Relaxed structures from a DFT study of interstitial H in amorphous In-Ga-Zn oxide (In:Ga:Zn = 5:1:6)

They can include metastable forms and reference structures, such as a clean host or a free molecule. Learned potentials proposed many of the starting structures, and made any amorphous part.

A periodic cell (Ga6HIn30O90Zn36, charge +1), relaxed in HSE06:
163
Lattice="12.7547 0 0 0 12.7547 0 0 0 12.7547" pbc="T T T"
Zn 12.464 8.417 0.042
In 7.588 11.407 0.019
In 1.277 11.61 0.039
O 7.344 0.722 0.181
In 8.781 2.314 0.236
O 1.973 1.084 0.277
Zn 4.704 10.144 0.402
O 0.911 4.301 0.473
Zn 10.312 6.079 0.463
Zn 9.792 9.472 0.639
O 6.921 3.292 0.73
In 11.786 3.413 0.74
O 3.159 11.375 1.106
Zn 3.054 4.574 1.51
In 6.435 5.151 1.491
O 6.94 7.263 1.498
O 9.118 11.147 1.526
O 3.575 8.548 1.645
O 12.695 12.123 1.646
O 4.697 1.203 1.68
Zn 0.571 5.781 1.725
O 0.343 7.741 1.734
O 9.943 7.711 1.67
O 6.203 9.997 1.708
In 10.551 0.182 1.905
In 6.723 1.073 2.109
O 11.514 5.161 2.137
In 1.156 1.325 2.177
O 11.964 2.033 2.237
O 8.904 1.696 2.321
O 4.748 4.811 2.638
In 5.359 8.345 2.662
O 2.336 2.938 2.754
O 8.122 5.015 2.837
O 2.145 5.78 2.837
Zn 7.732 10.463 2.876
Ga 2.927 11.162 2.891
In 8.409 7.072 3.091
In 2.041 7.921 3.101
In 11.518 7.855 3.126
In 4.356 2.647 3.348
O 1.627 9.983 3.439
O 7.175 12.256 3.497
O 6.396 2.497 3.609
H 10.968 2.667 3.583
In 12.657 11.267 3.578
O 1.841 12.643 3.598
In 8.321 3.177 3.742
O 11.189 9.782 3.662
O 10.762 12.6 3.902
Ga 11.321 4.931 3.981
O 4.315 10.79 3.994
Zn 1.756 4.213 4.141
O 6.285 6.984 4.05
O 10.487 3.264 4.218
O 8.181 8.953 4.157
O 10.277 6.476 4.298
O 3.743 7.837 4.373
Zn 8.737 0.101 4.517
O 0.369 7.635 4.546
In 4.535 5.837 4.611
Zn 5.511 12.247 4.561
O 4.239 1.07 4.772
O 0.115 4.751 4.924
O 3.569 4.061 5
Zn 9.72 9.887 5.014
Ga 2.58 0.431 5.231
O 8.389 1.831 5.467
Zn 12.707 9.233 5.63
In 3.5 9.656 5.608
O 12.713 11.248 5.724
Zn 11.083 12.26 5.844
In 6.673 7.884 5.876
O 9.223 11.556 5.935
O 1.784 1.851 6.035
Zn 0.511 6.35 6.046
Zn 10.098 2.359 6.218
Zn 10.115 7.083 6.203
O 10.838 8.912 6.318
O 5.491 9.475 6.266
O 2.974 11.76 6.389
O 6.226 12.498 6.355
Zn 3.424 2.839 6.52
O 1.705 9.251 6.611
O 5.133 6.406 6.673
O 8.232 6.903 6.822
O 11.26 1.073 6.918
In 6.68 1.744 6.873
O 6.563 3.787 6.922
O 9.858 4.087 6.953
O 11.631 6.354 7.141
Zn 8.153 4.853 7.22
Zn 0.338 1.799 7.303
Zn 1.257 11.235 7.336
Zn 7.822 11.716 7.277
Zn 4.506 12.463 7.375
O 1.791 6.529 7.593
O 4.621 1.611 7.788
Zn 3.641 7.138 7.758
Ga 11.284 4.752 7.863
O -0.001 3.621 8.118
O 3.46 3.922 8.124
Zn 10.903 9.026 8.197
Zn 5.721 9.827 8.167
O 0.576 0.093 8.335
In 5.471 4.904 8.33
Zn 1.174 8.339 8.305
O 7.583 10.188 8.384
Zn 1.769 4.778 8.534
O 7.455 0.66 8.557
O 4.03 8.87 8.639
Zn 11.362 12.605 8.586
Zn 8.018 7.209 8.896
O 4.818 11.439 9.006
O 7.629 5.292 9.094
O 1.396 10.268 9.16
O 10.775 10.8 9.164
Ga 3.99 2.427 9.354
O 9.629 8.138 9.409
O 12.345 8.272 9.407
O 4.34 6.287 9.497
O 10.823 4.955 9.704
O 10.635 1.155 9.823
Zn 8.753 1.036 9.942
Zn 1.552 0.203 9.977
O 2.374 1.956 10.043
Zn 12.32 3.647 10.086
O 5.111 3.757 10.122
In 8.791 9.979 10.091
In 3.272 10.347 10.054
Zn 4.992 7.989 10.171
O 6.865 8.111 10.173
In 6.19 12.447 10.163
O 1.335 4.549 10.422
Zn 10.999 7.061 10.361
In 12.419 10.159 10.465
In 8.943 4.614 10.656
O 8.156 11.931 10.746
O 4.989 1.268 10.899
O 8.1 2.709 10.929
O 2.749 11.995 11.204
O 12.718 12.229 11.202
Ga 11.528 0.861 11.377
In 4.104 5.399 11.366
O 4.137 9.109 11.531
O 12.471 2.457 11.605
In 6.032 2.858 11.73
Zn 0.873 5.842 11.738
O 9.02 6.372 11.745
In 1.888 2.893 11.848
O 11.14 9.57 12.035
O 11.918 6.63 12.052
In 7.32 7.496 12.135
O 8.225 9.46 12.129
O 1.19 9.587 12.131
O 5.563 11.581 12.088
O 5.96 5.793 12.236
O 2.588 6.488 12.283
O 3.714 3.724 12.582
Zn 2.684 8.348 12.636
In 4.037 0.308 12.666
O 10.011 4.019 12.668
O 10.357 0.907 12.752

A periodic cell (Ga6HIn30O90Zn36, charge +1), relaxed in r2SCAN:
163
Lattice="12.7547 0 0 0 12.7547 0 0 0 12.7547" pbc="T T T"
Zn 12.461 8.424 0.023
In 7.51 11.187 0.063
O 2.085 1.118 0.186
In 8.826 2.352 0.245
O 10.688 1.156 0.303
Zn 4.652 10.138 0.354
O 7.905 0.418 0.526
O 0.88 4.261 0.475
Zn 10.324 5.986 0.451
Zn 9.794 9.314 0.578
O 6.867 3.076 0.761
In 11.776 3.265 0.783
O 3.225 11.392 1.064
O 6.857 7.202 1.386
Zn 3.059 4.613 1.46
In 6.447 5.05 1.458
O 9.925 7.644 1.621
O 3.552 8.585 1.574
O 6.214 9.974 1.629
O 9.08 10.871 1.608
O 0.208 12.196 1.558
O 0.309 7.706 1.706
O 4.723 1.147 1.751
Zn 0.493 5.716 1.769
In 9.949 0.001 1.943
In 1.366 1.247 2.127
In 6.759 1.16 2.093
O 11.441 5.063 2.121
O 8.959 1.861 2.402
O 12.35 2.302 2.576
O 4.751 4.818 2.606
In 5.331 8.293 2.583
O 2.425 2.952 2.683
O 8.149 4.995 2.692
O 2.131 5.777 2.791
Ga 2.959 11.122 2.842
H 11.75 1.657 3.024
In 8.393 7.037 3.035
Zn 7.633 10.392 2.959
In 2.013 7.909 3.057
In 11.492 7.881 3.109
In 4.393 2.676 3.369
O 1.633 9.971 3.391
In 12.69 11.326 3.452
O 7.12 12.231 3.45
O 11.182 9.843 3.612
O 1.96 12.61 3.605
O 11.106 0.052 3.662
O 6.429 2.516 3.674
In 8.342 3.259 3.868
O 4.357 10.753 3.944
Ga 11.238 4.87 3.986
O 6.31 6.962 3.995
Zn 1.72 4.167 4.061
O 10.246 6.542 4.23
O 8.168 8.931 4.198
O 3.757 7.845 4.301
O 0.354 7.664 4.529
Zn 5.423 12.276 4.518
In 4.528 5.845 4.583
O 10.158 3.647 4.734
O 4.246 1.113 4.847
O 0.114 4.76 4.835
Zn 8.19 0.111 4.883
O 3.542 4.072 4.961
Zn 9.743 9.912 4.984
Ga 2.579 0.415 5.255
O 8.329 1.845 5.631
Zn 12.704 9.302 5.553
In 3.52 9.648 5.584
Zn 11.07 12.424 5.617
O 12.692 11.308 5.656
In 6.72 7.925 5.808
O 9.252 11.594 5.874
O 1.752 1.84 6.017
Zn 0.456 6.326 5.979
Zn 10.083 7.084 6.131
O 5.536 9.528 6.211
Zn 10.078 2.445 6.298
O 10.841 8.9 6.27
O 6.331 12.521 6.281
Zn 3.401 2.827 6.445
O 3.011 11.742 6.396
O 5.093 6.48 6.627
O 1.696 9.269 6.554
O 6.523 3.87 6.847
O 8.228 6.86 6.794
O 11.23 1.072 6.913
In 6.657 1.815 6.962
O 11.537 6.219 7.027
Zn 8.161 4.844 7.237
Zn 0.311 1.804 7.292
Zn 1.213 11.255 7.272
Zn 7.887 11.723 7.346
Zn 4.58 12.434 7.323
O 1.735 6.539 7.522
O 9.695 3.803 7.622
Zn 3.566 7.194 7.674
O 4.631 1.586 7.771
Ga 11.246 4.701 7.924
O 3.419 3.932 8.021
O 0.023 3.619 8.137
Zn 10.884 9.006 8.145
Zn 5.779 9.819 8.122
In 5.427 4.987 8.245
Zn 1.125 8.353 8.223
O 0.556 0.094 8.307
O 7.654 10.122 8.324
Zn 1.745 4.797 8.471
O 4.045 8.907 8.535
Zn 11.327 12.614 8.546
O 7.467 0.631 8.574
Zn 8.021 7.207 8.852
O 4.891 11.436 8.966
O 7.572 5.312 9.111
O 1.379 10.267 9.087
O 10.759 10.791 9.116
Ga 3.944 2.466 9.264
O 4.244 6.338 9.433
O 9.633 8.113 9.382
O 12.327 8.255 9.35
O 10.958 5.032 9.786
Zn 1.551 0.206 9.931
O 10.619 1.05 9.939
Zn 8.75 1.004 9.971
O 2.369 1.961 9.986
O 5.041 3.8 9.988
In 3.275 10.362 9.952
Zn 12.408 3.681 10.113
Zn 4.963 8.011 10.092
O 6.828 8.066 10.128
In 8.843 9.979 10.081
In 6.187 12.483 10.19
O 1.457 4.614 10.419
Zn 11.003 7.059 10.368
In 12.42 10.155 10.41
In 9.015 4.572 10.543
O 8.138 11.886 10.786
O 5.08 1.348 10.962
O 8.099 2.688 10.95
O 2.798 12.008 11.123
O 12.746 12.208 11.173
In 4.01 5.405 11.273
Ga 11.579 0.838 11.466
O 4.122 9.112 11.465
O 12.539 2.442 11.566
In 6.019 3.122 11.649
O 9.056 6.32 11.695
In 1.926 2.907 11.819
Zn 0.849 5.82 11.79
In 7.313 7.368 12.048
O 11.129 9.577 11.987
O 6.021 5.482 12.115
O 11.921 6.646 12.062
O 8.237 9.341 12.079
O 1.196 9.547 12.058
O 5.57 11.622 12.106
O 2.59 6.451 12.365
O 3.758 3.735 12.549
In 4.089 0.375 12.65
O 10.069 3.999 12.604
Zn 2.667 8.33 12.571
In 1.362 11.573 12.713

A periodic cell (Ga6HIn30O90Zn36, charge +1), relaxed in HSE06:
163
Lattice="12.7547 0 0 0 12.7547 0 0 0 12.7547" pbc="T T T"
Zn 12.475 8.421 0.024
In 7.518 11.194 0.057
O 2.108 1.13 0.182
O 10.675 1.138 0.303
In 8.834 2.355 0.25
Zn 4.659 10.151 0.36
O 7.916 0.418 0.539
O 0.879 4.267 0.466
Zn 10.347 5.989 0.45
Zn 9.795 9.323 0.575
O 6.881 3.08 0.746
In 11.789 3.266 0.778
O 3.234 11.395 1.072
O 6.861 7.184 1.376
Zn 3.057 4.595 1.465
In 6.449 5.035 1.461
O 9.926 7.65 1.629
O 3.545 8.56 1.586
O 6.205 9.941 1.637
O 9.064 10.88 1.605
O 0.264 12.183 1.557
O 4.734 1.158 1.746
O 0.298 7.702 1.72
Zn 0.491 5.716 1.769
In 9.914 0.008 1.937
In 1.392 1.236 2.114
In 6.757 1.167 2.083
O 11.445 5.051 2.122
O 8.949 1.866 2.396
O 12.368 2.271 2.533
O 4.753 4.824 2.599
In 5.327 8.26 2.552
O 2.435 2.942 2.686
O 8.123 5.007 2.717
O 2.131 5.781 2.784
Ga 2.942 11.124 2.845
H 11.77 1.631 2.978
In 8.394 7.041 3.024
Zn 7.612 10.394 2.953
In 2.003 7.909 3.063
In 11.491 7.884 3.115
In 4.399 2.681 3.365
O 1.617 9.972 3.37
In 12.681 11.324 3.432
O 7.102 12.241 3.444
O 11.103 0.042 3.62
O 6.431 2.534 3.64
O 11.19 9.836 3.62
O 1.966 12.619 3.605
In 8.339 3.257 3.855
Ga 11.233 4.87 3.983
O 6.284 6.974 3.982
O 4.327 10.772 3.963
Zn 1.725 4.172 4.053
O 10.248 6.544 4.222
O 8.16 8.918 4.187
O 3.734 7.842 4.309
O 0.349 7.67 4.53
Zn 5.41 12.292 4.516
In 4.512 5.856 4.572
O 10.152 3.638 4.707
O 4.244 1.133 4.843
O 0.112 4.769 4.819
Zn 8.152 0.11 4.899
O 3.55 4.085 4.948
Zn 9.737 9.902 4.986
Ga 2.584 0.422 5.249
Zn 12.698 9.317 5.539
O 8.303 1.853 5.627
In 3.515 9.65 5.578
O 12.691 11.319 5.63
Zn 11.065 12.431 5.584
In 6.701 7.901 5.796
O 9.242 11.595 5.861
O 1.761 1.84 6.02
Zn 0.441 6.329 5.981
Zn 10.079 7.087 6.127
O 5.516 9.487 6.222
Zn 10.064 2.443 6.283
O 10.835 8.902 6.281
O 6.331 12.527 6.287
Zn 3.407 2.837 6.431
O 3.017 11.758 6.395
O 5.094 6.457 6.62
O 1.699 9.293 6.551
O 8.212 6.871 6.794
O 11.221 1.066 6.894
O 6.525 3.853 6.891
In 6.668 1.81 6.993
O 11.524 6.211 7.027
Zn 0.302 1.799 7.273
Zn 8.156 4.848 7.254
Zn 1.219 11.266 7.263
Zn 4.577 12.448 7.335
Zn 7.889 11.716 7.352
O 1.736 6.553 7.532
O 9.698 3.808 7.595
Zn 3.582 7.176 7.686
O 4.638 1.597 7.776
Ga 11.239 4.697 7.925
O 3.413 3.939 8.016
O 0.009 3.615 8.132
Zn 5.765 9.825 8.12
Zn 1.142 8.372 8.228
Zn 10.874 9.024 8.156
O 0.557 0.097 8.307
In 5.432 4.979 8.255
O 7.64 10.132 8.354
Zn 1.733 4.803 8.473
O 7.464 0.628 8.588
O 4.038 8.897 8.562
Zn 11.335 12.627 8.553
Zn 8.02 7.214 8.867
O 4.887 11.439 8.977
O 7.588 5.315 9.124
O 1.385 10.277 9.101
O 10.756 10.797 9.136
Ga 3.927 2.492 9.242
O 12.329 8.277 9.346
O 4.269 6.319 9.444
O 9.628 8.125 9.399
O 10.941 5.022 9.783
Zn 1.55 0.206 9.939
Zn 8.749 1.005 9.986
O 10.619 1.036 9.958
O 2.393 1.95 10.004
O 5.046 3.784 9.988
In 3.274 10.363 9.961
Zn 12.394 3.663 10.109
Zn 4.955 8.01 10.107
In 8.845 9.99 10.086
O 6.818 8.038 10.158
In 6.181 12.475 10.2
O 1.425 4.587 10.409
Zn 11.025 7.063 10.352
In 12.42 10.159 10.418
In 9.015 4.581 10.557
O 8.125 11.887 10.79
O 5.122 1.337 11.005
O 8.115 2.702 10.959
O 2.807 12.003 11.13
O -0.001 12.204 11.183
In 4.042 5.401 11.287
Ga 11.583 0.828 11.48
O 4.127 9.132 11.47
O 12.54 2.431 11.576
In 6.039 3.117 11.639
O 9.049 6.301 11.721
In 1.925 2.909 11.815
Zn 0.866 5.813 11.776
O 11.15 9.589 12.006
O 6.029 5.466 12.126
O 11.935 6.649 12.051
In 7.331 7.366 12.057
O 8.239 9.353 12.073
O 1.202 9.548 12.06
O 5.585 11.628 12.124
O 2.604 6.466 12.306
O 3.74 3.745 12.538
O 10.082 3.985 12.617
Zn 2.682 8.333 12.569
In 4.098 0.379 12.656
In 1.383 11.562 12.706

A periodic cell (Ga6HIn30O90Zn36, charge +1), relaxed in r2SCAN:
163
Lattice="12.7547 0 0 0 12.7547 0 0 0 12.7547" pbc="T T T"
Zn 12.425 8.425 0.042
In 1.281 11.603 0.015
O 7.322 0.754 0.124
In 8.797 2.322 0.187
O 2.024 1.061 0.253
Zn 4.619 10.077 0.376
O 0.933 4.308 0.473
Zn 10.277 6.055 0.464
Zn 9.779 9.445 0.632
O 6.9 3.247 0.718
In 11.789 3.443 0.729
O 3.158 11.354 1.096
Zn 3.071 4.675 1.449
In 6.468 5.136 1.429
O 6.924 7.325 1.455
O 9.092 11.097 1.545
O 9.941 7.712 1.634
O 3.58 8.559 1.559
O 12.738 12.098 1.649
O 4.706 1.133 1.744
Zn 0.54 5.779 1.745
O 0.354 7.764 1.719
In 10.634 0.319 1.943
In 6.766 1.126 2.093
O 12.024 2.01 2.145
O 11.484 5.155 2.137
O 6.022 10.01 2.068
In 1.207 1.348 2.152
O 8.926 1.728 2.293
O 4.759 4.923 2.599
O 8.197 5.026 2.643
In 5.285 8.057 2.614
O 2.372 2.982 2.701
H 5.464 10.53 2.713
O 2.14 5.806 2.809
Ga 2.911 11.243 2.888
Zn 7.864 10.47 2.962
In 8.435 7.054 3.077
In 11.524 7.834 3.119
In 2.039 7.93 3.088
In 4.374 2.69 3.314
O 1.712 9.998 3.535
O 7.191 12.267 3.478
O 6.42 2.576 3.586
O 11.186 9.771 3.643
In 12.653 11.257 3.586
O 1.846 12.679 3.61
In 8.368 3.231 3.749
O 4.371 10.923 3.924
O 10.771 12.56 3.908
Ga 11.251 4.866 3.992
Zn 1.757 4.229 4.093
O 6.379 6.889 4.075
O 8.203 8.948 4.204
O 10.268 6.53 4.265
O 3.811 7.832 4.301
Zn 8.761 0.102 4.526
O 0.393 7.629 4.548
O 10.18 3.583 4.626
Zn 5.542 12.381 4.566
In 4.606 5.801 4.677
O 4.246 1.152 4.808
O 0.117 4.735 4.854
O 3.567 4.059 4.971
Zn 9.776 9.885 5.038
Ga 2.588 0.464 5.245
O 8.355 1.756 5.493
In 3.514 9.696 5.529
Zn 12.749 9.211 5.643
O 12.712 11.23 5.735
In 6.742 7.96 5.832
O 9.246 11.536 5.939
Zn 11.097 12.285 5.859
O 1.773 1.871 6.043
Zn 0.476 6.288 6.015
Zn 10.07 2.411 6.216
Zn 10.105 7.066 6.17
O 5.503 9.526 6.197
O 10.884 8.87 6.312
O 2.988 11.76 6.362
O 6.22 12.491 6.363
Zn 3.443 2.833 6.484
O 1.752 9.239 6.594
O 5.128 6.465 6.683
O 6.526 3.829 6.847
O 8.243 6.872 6.801
O 11.254 1.095 6.917
In 6.687 1.766 6.859
O 11.559 6.2 7.055
Zn 8.149 4.838 7.214
Zn 0.325 1.807 7.308
Zn 1.264 11.232 7.319
Zn 7.832 11.731 7.259
Zn 4.514 12.45 7.377
O 9.698 3.8 7.515
O 1.755 6.517 7.555
Zn 3.593 7.169 7.716
O 4.617 1.603 7.774
Ga 11.232 4.671 7.927
O 3.446 3.932 8.082
Zn 5.737 9.827 8.115
O 0.02 3.611 8.15
Zn 10.902 9.014 8.182
O 0.584 0.083 8.317
In 5.458 4.934 8.301
Zn 1.155 8.328 8.269
O 7.608 10.15 8.301
O 7.443 0.653 8.549
Zn 1.752 4.774 8.508
O 4.05 8.88 8.585
Zn 11.354 12.6 8.551
Zn 8.018 7.216 8.842
O 4.842 11.423 9.001
O 7.566 5.329 9.092
O 1.383 10.247 9.121
O 10.774 10.793 9.128
Ga 3.959 2.436 9.309
O 9.635 8.116 9.391
O 12.342 8.238 9.386
O 4.292 6.308 9.47
Zn 8.78 1.089 9.848
O 10.658 1.158 9.805
O 10.911 5.013 9.784
Zn 1.563 0.187 9.957
O 2.358 1.951 10.02
In 3.269 10.326 10.009
O 5.091 3.747 10.081
Zn 12.374 3.652 10.116
Zn 5.009 7.985 10.115
O 6.88 8.161 10.114
In 8.771 9.948 10.063
In 6.206 12.439 10.169
O 1.411 4.572 10.433
Zn 11.003 7.044 10.376
In 12.408 10.15 10.438
In 8.964 4.613 10.578
O 8.189 11.924 10.696
O 4.982 1.233 10.904
O 8.098 2.713 10.881
O 2.77 11.971 11.183
O 12.729 12.221 11.178
In 4.08 5.379 11.321
Ga 11.528 0.85 11.369
O 4.113 9.054 11.492
O 12.491 2.44 11.609
In 6.026 2.857 11.692
O 9.031 6.375 11.709
Zn 0.865 5.831 11.761
In 1.918 2.879 11.855
O 11.101 9.557 11.996
O 11.923 6.629 12.083
In 7.316 7.484 12.07
O 8.186 9.46 12.145
O 1.173 9.565 12.102
O 5.97 5.777 12.18
O 5.604 11.496 12.174
O 2.602 6.422 12.375
O 3.765 3.702 12.582
O 10.016 4.022 12.615
Zn 2.625 8.301 12.575
In 4.077 0.284 12.676
O 10.316 0.825 12.718
In 7.698 11.477 12.73

A periodic cell (Ga6HIn30O90Zn36, charge +1), relaxed in HSE06:
163
Lattice="12.7547 0 0 0 12.7547 0 0 0 12.7547" pbc="T T T"
O 10.349 0.853 0.004
Zn 12.423 8.428 0.041
In 1.292 11.61 0.019
O 7.361 0.764 0.135
O 2.042 1.073 0.249
In 8.811 2.337 0.192
Zn 4.621 10.096 0.398
O 0.94 4.328 0.458
Zn 10.284 6.064 0.45
Zn 9.754 9.431 0.61
O 6.92 3.282 0.665
In 11.815 3.466 0.717
O 3.157 11.367 1.111
In 6.466 5.138 1.418
Zn 3.071 4.653 1.464
O 6.923 7.332 1.453
O 9.002 11.017 1.536
O 9.939 7.705 1.637
O 3.551 8.533 1.575
O 4.729 1.155 1.721
Zn 0.543 5.79 1.736
O 0.337 7.765 1.727
O 0.01 12.139 1.658
In 10.702 0.454 1.984
In 6.776 1.119 2.083
In 1.256 1.346 2.147
O 11.493 5.153 2.134
O 5.944 9.976 2.124
O 12.098 2.07 2.155
O 8.939 1.757 2.291
O 4.765 4.943 2.591
In 5.254 8.002 2.591
O 2.4 2.979 2.703
O 8.166 5.039 2.658
O 2.139 5.812 2.803
H 5.38 10.468 2.783
Ga 2.89 11.233 2.898
Zn 7.791 10.44 2.951
In 8.428 7.059 3.062
In 11.515 7.832 3.118
In 2.021 7.931 3.098
In 4.392 2.689 3.311
O 6.432 2.592 3.533
O 1.667 9.999 3.489
O 7.168 12.27 3.467
In 12.634 11.254 3.562
O 1.863 12.689 3.611
In 8.366 3.243 3.738
O 11.196 9.759 3.658
O 10.76 12.553 3.883
Ga 11.256 4.863 3.983
O 4.337 10.919 3.954
Zn 1.767 4.234 4.085
O 6.35 6.887 4.068
O 8.189 8.925 4.211
O 10.267 6.525 4.252
O 3.79 7.828 4.308
Zn 8.73 0.096 4.524
O 0.384 7.631 4.545
O 10.183 3.571 4.591
Zn 5.534 12.384 4.569
In 4.594 5.808 4.678
O 4.253 1.162 4.798
O 0.12 4.739 4.842
O 3.583 4.063 4.96
Zn 9.765 9.87 5.034
Ga 2.603 0.463 5.243
O 8.338 1.761 5.484
Zn 12.738 9.227 5.618
In 3.527 9.685 5.552
O 12.71 11.244 5.707
In 6.737 7.934 5.815
Zn 11.092 12.293 5.835
O 9.24 11.534 5.921
O 1.79 1.865 6.045
Zn 0.464 6.291 6.015
Zn 10.063 2.41 6.196
Zn 10.103 7.067 6.159
O 5.498 9.479 6.229
O 10.878 8.871 6.32
O 3.001 11.768 6.366
O 6.223 12.493 6.367
Zn 3.455 2.836 6.479
O 1.75 9.262 6.582
O 5.131 6.434 6.68
O 8.233 6.875 6.798
O 11.247 1.089 6.91
In 6.703 1.752 6.886
O 6.53 3.803 6.888
O 11.552 6.198 7.054
Zn 8.145 4.836 7.225
Zn 0.323 1.8 7.288
Zn 1.267 11.241 7.307
Zn 7.832 11.714 7.255
Zn 4.524 12.45 7.391
O 9.707 3.809 7.479
O 1.759 6.525 7.559
Zn 3.612 7.139 7.732
O 4.626 1.602 7.781
Ga 11.232 4.669 7.919
O 0.011 3.607 8.138
O 3.452 3.926 8.085
Zn 5.735 9.798 8.144
Zn 10.902 9.023 8.19
O 0.591 0.086 8.319
In 5.47 4.919 8.317
Zn 1.179 8.346 8.27
O 7.601 10.167 8.34
Zn 1.753 4.774 8.506
O 7.445 0.645 8.56
O 4.027 8.863 8.613
Zn 11.371 12.613 8.567
Zn 8.013 7.219 8.847
O 4.844 11.41 9.013
O 7.578 5.322 9.1
O 1.391 10.261 9.134
O 10.781 10.797 9.144
Ga 3.961 2.445 9.301
O 9.632 8.12 9.398
O 12.353 8.259 9.379
O 4.305 6.275 9.479
O 10.661 1.141 9.835
O 10.9 5.005 9.773
Zn 8.783 1.079 9.863
Zn 1.566 0.19 9.967
O 2.388 1.942 10.041
In 3.268 10.331 10.02
Zn 12.365 3.637 10.103
O 5.103 3.729 10.091
Zn 4.972 7.969 10.145
O 6.843 8.127 10.105
In 8.793 9.96 10.063
In 6.21 12.415 10.169
Zn 11.027 7.049 10.349
O 1.385 4.549 10.418
In 12.413 10.153 10.447
In 8.97 4.619 10.58
O 8.184 11.927 10.703
O 5.015 1.21 10.919
O 8.129 2.719 10.879
O 2.778 11.969 11.195
O 12.736 12.222 11.194
In 4.093 5.371 11.336
Ga 11.54 0.849 11.393
O 4.114 9.086 11.507
O 12.501 2.439 11.613
In 6.07 2.82 11.661
Zn 0.871 5.834 11.731
O 8.998 6.346 11.729
In 1.919 2.888 11.848
O 11.104 9.566 11.998
O 11.925 6.636 12.064
In 7.311 7.488 12.056
O 8.176 9.453 12.093
O 1.163 9.584 12.116
O 5.938 5.83 12.206
O 5.622 11.509 12.201
O 2.598 6.457 12.29
O 3.738 3.718 12.577
O 10.041 4.013 12.617
Zn 2.629 8.319 12.578
In 4.084 0.287 12.677
In 7.704 11.48 12.723

A periodic cell (Ga6HIn30O90Zn36, charge -1), relaxed in r2SCAN:
163
Lattice="12.7547 0 0 0 12.7547 0 0 0 12.7547" pbc="T T T"
O 10.358 0.977 0.002
Zn 12.445 8.4 0.022
In 7.618 11.494 0.045
In 1.29 11.588 0.024
O 7.297 0.816 0.17
O 2.024 1.048 0.237
In 8.786 2.404 0.247
Zn 4.766 10.112 0.337
O 0.947 4.284 0.486
Zn 10.27 6.073 0.454
O 6.906 3.343 0.723
In 11.79 3.398 0.746
Zn 9.828 9.504 0.685
O 3.202 11.345 1.069
Zn 3.056 4.567 1.486
In 6.42 5.219 1.482
O 9.195 11.229 1.522
O 4.73 1.192 1.646
O 6.932 7.349 1.575
O 9.944 7.718 1.613
O 6.249 10.111 1.648
O 12.715 12.083 1.632
O 0.389 7.705 1.695
O 3.601 8.578 1.695
Zn 0.569 5.726 1.78
In 10.591 0.292 1.948
In 6.761 1.112 2.15
In 1.212 1.284 2.142
O 11.524 5.086 2.143
O 12.036 1.977 2.183
O 8.919 1.756 2.328
O 4.74 4.785 2.629
O 2.365 2.91 2.732
O 8.115 5.04 2.755
In 5.388 8.542 2.785
Zn 7.829 10.491 2.826
O 2.169 5.742 2.855
Ga 2.97 11.088 2.851
In 11.537 7.827 3.062
In 2.04 7.888 3.113
In 8.394 7.049 3.224
In 4.381 2.629 3.343
O 1.649 9.962 3.466
O 7.205 12.249 3.496
In 12.673 11.261 3.582
O 1.882 12.591 3.569
O 6.421 2.522 3.666
O 11.239 9.747 3.684
In 8.353 3.24 3.805
O 4.391 10.645 3.918
O 10.748 12.537 3.928
Ga 11.275 4.832 3.992
O 8.234 9.021 4.049
Zn 1.752 4.137 4.136
O 6.205 7.071 4.087
O 10.363 6.508 4.181
O 0.375 7.591 4.548
O 3.645 7.798 4.458
Zn 8.758 0.062 4.551
In 4.48 5.827 4.564
Zn 5.542 12.136 4.554
O 4.275 0.975 4.709
O 10.186 3.575 4.663
O 0.126 4.68 4.89
O 3.567 4 4.993
Zn 9.727 9.854 4.993
Ga 2.597 0.415 5.2
O 8.373 1.72 5.51
Zn 12.663 9.184 5.607
In 3.457 9.612 5.627
O 12.688 11.215 5.737
Zn 11.075 12.253 5.868
O 1.791 1.828 6.016
Zn 0.468 6.267 6.018
O 8.273 6.422 6.045
O 9.227 11.487 5.991
Zn 10.091 6.989 6.096
In 6.601 7.707 6.058
O 5.445 9.456 6.237
Zn 10.066 2.397 6.25
O 10.799 8.825 6.306
O 2.946 11.713 6.335
O 6.209 12.425 6.359
Zn 3.414 2.84 6.543
O 1.637 9.227 6.626
O 5.014 6.312 6.675
In 6.668 1.715 6.824
O 11.268 1.074 6.907
O 6.533 3.754 6.912
O 11.541 6.176 7.048
Zn 8.168 4.812 7.105
Zn 0.336 1.796 7.295
Zn 1.227 11.205 7.32
Zn 7.85 11.753 7.306
Zn 4.471 12.432 7.336
O 9.679 3.74 7.586
O 1.717 6.479 7.593
O 4.591 1.585 7.734
H 7.204 8.231 7.743
Zn 3.567 7.093 7.774
Ga 11.205 4.654 7.931
Zn 5.679 9.822 8.114
O 0 3.589 8.16
O 3.448 3.894 8.158
Zn 10.845 8.998 8.171
O 0.588 0.076 8.318
In 5.468 4.875 8.328
Zn 1.097 8.291 8.281
O 7.485 0.702 8.536
Zn 1.745 4.73 8.544
O 3.998 8.818 8.63
Zn 11.352 12.624 8.557
O 7.341 10.593 8.757
O 7.591 5.425 9.003
Zn 7.834 7.34 9.013
O 4.695 11.431 8.963
O 1.351 10.227 9.139
O 10.77 10.807 9.119
Ga 4.043 2.356 9.365
O 9.539 8.196 9.397
O 12.268 8.238 9.382
O 4.318 6.267 9.504
O 10.669 1.185 9.804
O 10.877 5.038 9.782
Zn 8.775 1.127 9.911
Zn 1.556 0.192 9.959
O 2.389 1.935 10.027
In 3.235 10.304 10.032
In 6.301 12.27 10.025
O 5.149 3.72 10.137
Zn 12.32 3.682 10.138
Zn 4.959 7.964 10.188
In 8.87 10.078 10.183
Zn 10.91 7.08 10.403
O 6.791 8.237 10.366
In 12.409 10.15 10.441
O 1.359 4.562 10.451
In 8.909 4.668 10.552
O 5.032 1.178 10.786
O 8.311 12.062 10.838
O 8.117 2.758 10.913
O 2.734 11.966 11.181
O 12.706 12.222 11.193
Ga 11.52 0.864 11.374
In 4.129 5.365 11.377
O 4.082 9.085 11.544
O 12.497 2.447 11.605
In 6.05 2.727 11.745
O 9.016 6.433 11.681
In 1.907 2.875 11.839
Zn 0.877 5.843 11.787
O 11.108 9.547 11.982
O 5.612 11.543 12
O 11.915 6.627 12.063
O 1.183 9.551 12.129
O 8.278 9.539 12.191
O 5.95 5.878 12.255
In 7.335 7.584 12.255
O 2.61 6.451 12.354
In 4.09 0.265 12.605
O 3.748 3.676 12.587
O 10.034 4.082 12.645
Zn 2.683 8.32 12.702
